Relaxed surfaces of Zn2GeSiP4 (I-4)

Miller indices refer to the conventional cell with roughly a = 5.5 Å, c = 10.7 Å. A slab's termination, or an adsorbate's site, needn't be the most stable one. Unless it was free, the lattice is the bulk crystal's, which may come from another functional.

A (110) slab (6 Ge, 24 P, 6 Si and 12 Zn atoms), relaxed in r2SCAN:
48
Lattice="7.654 0 0 0 10.5941 0 0 0 25.5493" pbc="T T F"
P 1.903 6.754 6.637
P 5.679 6.748 7.034
Ge 3.673 5.749 7.415
Zn 0.061 5.678 7.453
P 7.586 9.298 8.634
P 3.796 3.838 8.794
Zn 1.897 8.006 8.802
P 3.925 9.286 8.82
Si 5.805 8.03 8.91
P 0.078 3.896 8.985
Zn 5.75 2.75 9.402
Si 1.967 2.828 9.408
P 5.718 6.608 10.746
Zn 7.635 10.338 10.684
P 1.911 1.184 10.821
P 1.896 6.578 10.818
Ge 3.845 10.424 10.796
Zn 3.834 5.228 10.897
P 5.746 1.167 11.038
Ge 7.609 5.284 10.954
Si 1.924 7.819 12.7
Zn 5.759 7.859 12.733
P 0.086 9.143 12.747
Si 5.73 2.521 12.85
Zn 1.895 2.562 12.816
P 3.893 3.833 12.788
P 7.568 3.846 12.802
P 3.761 9.13 12.761
P 1.908 6.464 14.512
Ge 0.044 10.581 14.595
P 5.758 1.281 14.732
P 5.743 6.481 14.728
Zn 3.82 10.525 14.652
P 1.936 1.311 14.803
Ge 3.809 5.127 14.753
Zn 0.019 5.041 14.866
Zn 1.904 8.047 16.147
Si 5.687 8.125 16.142
Si 1.849 2.733 16.639
P 7.576 9.193 16.565
Zn 5.756 2.709 16.747
P 3.729 3.989 16.729
P 3.858 9.135 16.755
P 0.068 4.001 16.916
Zn 7.593 0.381 18.097
Ge 3.981 0.452 18.134
P 1.975 1.451 18.516
P 5.751 1.457 18.912
